Relaxed structures from a DFT study of CH2C(CH)N adsorbed on Si-terminated CoSi2(111)

They can include metastable forms and reference structures, such as a clean host or a free molecule. Learned potentials proposed many of the starting structures, and made any amorphous part.

A slab (C3Co36H3NSi72), relaxed in rev-vdW-DF2 with the first 54 atoms held:
115
Lattice="11.3475 0 0 -5.6737 9.8272 0 0 0 27.5" pbc="T T F"
Si 0 2.184 6
Si 3.783 2.184 6
Si 7.565 2.184 6
Si -1.891 5.46 6
Si 1.891 5.46 6
Si 5.674 5.46 6
Si -3.782 8.735 6
Si 0 8.735 6
Si 3.783 8.735 6
Co 1.891 1.092 6.772
Co 5.674 1.092 6.772
Co 9.456 1.092 6.772
Co 0 4.368 6.772
Co 3.783 4.368 6.772
Co 7.565 4.368 6.772
Co -1.891 7.643 6.772
Co 1.891 7.643 6.772
Co 5.674 7.643 6.772
Si 0 0 7.544
Si 3.783 0 7.544
Si 7.565 0 7.544
Si -1.891 3.276 7.544
Si 1.891 3.276 7.544
Si 5.674 3.276 7.544
Si -3.783 6.552 7.544
Si 0 6.552 7.544
Si 3.783 6.552 7.544
Si 1.891 1.092 9.088
Si 5.674 1.092 9.088
Si 9.456 1.092 9.088
Si 0 4.368 9.088
Si 3.783 4.368 9.088
Si 7.565 4.368 9.088
Si -1.891 7.643 9.088
Si 1.891 7.643 9.088
Si 5.674 7.643 9.088
Co 0 0 9.861
Co 3.783 0 9.861
Co 7.565 0 9.861
Co -1.891 3.276 9.861
Co 1.891 3.276 9.861
Co 5.674 3.276 9.861
Co -3.783 6.552 9.861
Co 0 6.552 9.861
Co 3.783 6.552 9.861
Si 0 2.184 10.633
Si 3.783 2.184 10.633
Si 7.565 2.184 10.633
Si -1.891 5.46 10.633
Si 1.891 5.46 10.633
Si 5.674 5.46 10.633
Si -3.782 8.735 10.633
Si 0 8.735 10.633
Si 3.783 8.735 10.633
Si -1.854 3.226 12.203
Si 1.912 3.253 12.176
Si 5.707 3.251 12.176
Si -3.741 6.537 12.193
Si 0.005 6.541 12.19
Si 3.812 6.537 12.182
Si -5.636 9.815 12.198
Si -1.867 9.818 12.18
Si 1.908 9.814 12.195
Co 3.802 2.162 12.939
Co -1.871 5.409 12.932
Co 1.893 5.454 12.918
Co 5.718 5.451 12.931
Co 3.805 8.718 12.928
Co 0.049 2.156 12.985
Co 7.585 2.159 12.961
Co -3.749 8.729 12.954
Co 0.005 8.734 12.951
Si 3.8 4.36 13.596
Si 9.477 1.078 13.716
Si 0.021 4.344 13.73
Si 7.575 4.339 13.736
Si -1.875 7.606 13.691
Si 1.898 7.646 13.687
Si 5.694 7.638 13.695
Si 1.933 1.073 13.779
Si 5.685 1.087 13.757
Si 3.833 2.219 15.213
Si -1.884 5.368 15.243
Si 1.87 5.513 15.209
Si 3.808 8.731 15.238
Si 0.087 2.15 15.317
Si 7.537 2.144 15.298
Si 5.714 5.462 15.251
Si -3.763 8.726 15.261
Si -0.019 8.735 15.264
Co 3.771 4.439 15.825
Co 9.492 1.089 16.013
Co -1.879 7.528 15.975
Co 5.703 7.647 16
Co 1.881 7.669 15.992
Co 5.642 1.097 16.123
Co 0.039 4.327 16.059
Co 7.549 4.31 16.065
Co 2.017 1.051 16.16
Si 3.781 6.578 16.618
Si -1.881 3.264 16.704
Si 1.973 3.383 16.735
Si 0.025 6.52 16.67
Si 7.564 6.508 16.677
Si 1.933 9.823 16.657
Si 5.683 9.804 16.682
Si 5.578 3.375 16.842
Si -1.904 9.565 16.787
N 2.665 2.125 17.763
C 4.635 0.778 18.012
C 3.902 2.01 18.249
C 4.721 3.181 18.646
H 5.373 0.462 18.755
H 4.163 4.074 18.946
H 5.509 2.93 19.371

A slab (C3Co36H3NSi72), relaxed in rev-vdW-DF2 with the first 54 atoms held:
115
Lattice="11.3475 0 0 -5.6737 9.8272 0 0 0 27.5" pbc="T T F"
Si 0 2.184 6
Si 3.783 2.184 6
Si 7.565 2.184 6
Si -1.891 5.46 6
Si 1.891 5.46 6
Si 5.674 5.46 6
Si -3.782 8.735 6
Si 0 8.735 6
Si 3.783 8.735 6
Co 1.891 1.092 6.772
Co 5.674 1.092 6.772
Co 9.456 1.092 6.772
Co 0 4.368 6.772
Co 3.783 4.368 6.772
Co 7.565 4.368 6.772
Co -1.891 7.643 6.772
Co 1.891 7.643 6.772
Co 5.674 7.643 6.772
Si 0 0 7.544
Si 3.783 0 7.544
Si 7.565 0 7.544
Si -1.891 3.276 7.544
Si 1.891 3.276 7.544
Si 5.674 3.276 7.544
Si -3.783 6.552 7.544
Si 0 6.552 7.544
Si 3.783 6.552 7.544
Si 1.891 1.092 9.088
Si 5.674 1.092 9.088
Si 9.456 1.092 9.088
Si 0 4.368 9.088
Si 3.783 4.368 9.088
Si 7.565 4.368 9.088
Si -1.891 7.643 9.088
Si 1.891 7.643 9.088
Si 5.674 7.643 9.088
Co 0 0 9.861
Co 3.783 0 9.861
Co 7.565 0 9.861
Co -1.891 3.276 9.861
Co 1.891 3.276 9.861
Co 5.674 3.276 9.861
Co -3.783 6.552 9.861
Co 0 6.552 9.861
Co 3.783 6.552 9.861
Si 0 2.184 10.633
Si 3.783 2.184 10.633
Si 7.565 2.184 10.633
Si -1.891 5.46 10.633
Si 1.891 5.46 10.633
Si 5.674 5.46 10.633
Si -3.782 8.735 10.633
Si 0 8.735 10.633
Si 3.783 8.735 10.633
Si -1.867 3.277 12.176
Si 1.91 3.26 12.177
Si 5.682 3.275 12.191
Si 0.033 6.525 12.198
Si 3.821 6.521 12.193
Si -3.725 6.556 12.201
Si -5.639 9.814 12.174
Si -1.874 9.821 12.197
Si 1.914 9.81 12.181
Co 0.018 2.179 12.925
Co 7.568 2.187 12.919
Co 5.733 5.46 12.936
Co 0.024 8.724 12.929
Co 3.811 8.703 12.932
Co 3.784 2.179 12.955
Co -1.848 5.442 12.977
Co 1.92 5.433 12.959
Co -3.758 8.744 12.972
Si 9.461 1.081 13.599
Si 5.673 1.084 13.688
Si 3.822 4.367 13.692
Si 7.604 4.356 13.737
Si -1.873 7.637 13.718
Si 1.899 7.622 13.696
Si 5.703 7.644 13.726
Si 1.896 1.102 13.758
Si 0.035 4.349 13.766
Si -0.041 2.136 15.175
Si 7.519 2.16 15.21
Si 5.792 5.486 15.242
Si 0.012 8.723 15.238
Si 3.772 8.671 15.23
Si 3.771 2.193 15.279
Si -1.828 5.417 15.306
Si 1.918 5.416 15.284
Si -3.785 8.803 15.309
Co 9.393 1.032 15.846
Co 5.651 1.084 15.993
Co 3.925 4.421 15.97
Co -1.89 7.639 16.015
Co 1.895 7.599 16.006
Co 5.711 7.679 16.048
Co 1.845 1.196 16.122
Co 0.077 4.301 16.126
Co 7.66 4.329 16.074
Si 1.868 9.803 16.632
Si 3.784 -0.001 16.663
Si 5.736 3.267 16.675
Si -3.769 6.543 16.697
Si 0.001 6.575 16.663
Si 3.828 6.574 16.664
Si 11.197 0.015 16.783
Si 9.431 3.075 16.787
Si 2.165 3.412 16.826
N -0.521 3.292 17.805
C 0.694 1.081 18.037
C 0.47 2.505 18.257
H 1.398 0.629 18.745
C 1.692 3.261 18.687
H 2.426 2.665 19.243
H 1.477 4.23 19.153

A slab (C3Co36H3NSi72), relaxed in rev-vdW-DF2 with the first 54 atoms held:
115
Lattice="11.3475 0 0 -5.6737 9.8272 0 0 0 27.5" pbc="T T F"
Si 0 2.184 6
Si 3.783 2.184 6
Si 7.565 2.184 6
Si -1.891 5.46 6
Si 1.891 5.46 6
Si 5.674 5.46 6
Si -3.782 8.735 6
Si 0 8.735 6
Si 3.783 8.735 6
Co 1.891 1.092 6.772
Co 5.674 1.092 6.772
Co 9.456 1.092 6.772
Co 0 4.368 6.772
Co 3.783 4.368 6.772
Co 7.565 4.368 6.772
Co -1.891 7.643 6.772
Co 1.891 7.643 6.772
Co 5.674 7.643 6.772
Si 0 0 7.544
Si 3.783 0 7.544
Si 7.565 0 7.544
Si -1.891 3.276 7.544
Si 1.891 3.276 7.544
Si 5.674 3.276 7.544
Si -3.783 6.552 7.544
Si 0 6.552 7.544
Si 3.783 6.552 7.544
Si 1.891 1.092 9.088
Si 5.674 1.092 9.088
Si 9.456 1.092 9.088
Si 0 4.368 9.088
Si 3.783 4.368 9.088
Si 7.565 4.368 9.088
Si -1.891 7.643 9.088
Si 1.891 7.643 9.088
Si 5.674 7.643 9.088
Co 0 0 9.861
Co 3.783 0 9.861
Co 7.565 0 9.861
Co -1.891 3.276 9.861
Co 1.891 3.276 9.861
Co 5.674 3.276 9.861
Co -3.783 6.552 9.861
Co 0 6.552 9.861
Co 3.783 6.552 9.861
Si 0 2.184 10.633
Si 3.783 2.184 10.633
Si 7.565 2.184 10.633
Si -1.891 5.46 10.633
Si 1.891 5.46 10.633
Si 5.674 5.46 10.633
Si -3.782 8.735 10.633
Si 0 8.735 10.633
Si 3.783 8.735 10.633
Si -1.876 3.247 12.177
Si 1.913 3.249 12.177
Si 5.695 3.237 12.201
Si -3.768 6.534 12.191
Si 0.027 6.534 12.182
Si 3.828 6.546 12.193
Si -5.647 9.813 12.182
Si -1.872 9.818 12.193
Si 1.929 9.813 12.196
Co 0.015 2.156 12.949
Co -1.883 5.444 12.931
Co 1.936 5.449 12.922
Co 5.699 5.423 12.936
Co -3.765 8.727 12.936
Co 0.023 8.718 12.925
Co 3.787 2.164 12.971
Co 7.591 2.16 12.965
Co 3.82 8.734 12.96
Si 0.021 4.357 13.613
Si 5.686 1.078 13.715
Si 3.801 4.347 13.726
Si 7.589 4.346 13.731
Si -1.875 7.633 13.689
Si 1.916 7.641 13.692
Si 5.699 7.617 13.705
Si 1.898 1.071 13.757
Si 9.472 1.085 13.77
Si 0.006 2.197 15.219
Si 5.694 5.404 15.247
Si -1.889 5.455 15.246
Si 1.94 5.495 15.217
Si -3.74 8.712 15.233
Si 0.015 8.723 15.23
Si 3.744 2.156 15.302
Si 7.603 2.154 15.291
Si 3.83 8.73 15.274
Co 0.049 4.409 15.851
Co 5.673 1.089 16.019
Co 3.772 4.336 16.046
Co -1.875 7.633 15.998
Co 5.703 7.574 16.004
Co 1.931 7.651 16
Co 1.845 1.038 16.14
Co 9.455 1.092 16.127
Co 7.596 4.33 16.056
Si 0.024 6.559 16.628
Si 5.672 3.274 16.693
Si -3.757 6.522 16.69
Si 3.796 6.524 16.683
Si 5.754 9.645 16.742
Si -1.87 9.794 16.675
Si 1.833 9.79 16.668
Si 1.838 3.327 16.758
Si -1.8 3.385 16.8
N 10.485 0.826 17.83
C 1.258 1.995 17.956
C -0.207 1.903 18.255
C -1.039 3.053 18.641
H 1.914 1.832 18.825
H -0.505 3.925 19.029
H 9.446 2.77 19.261
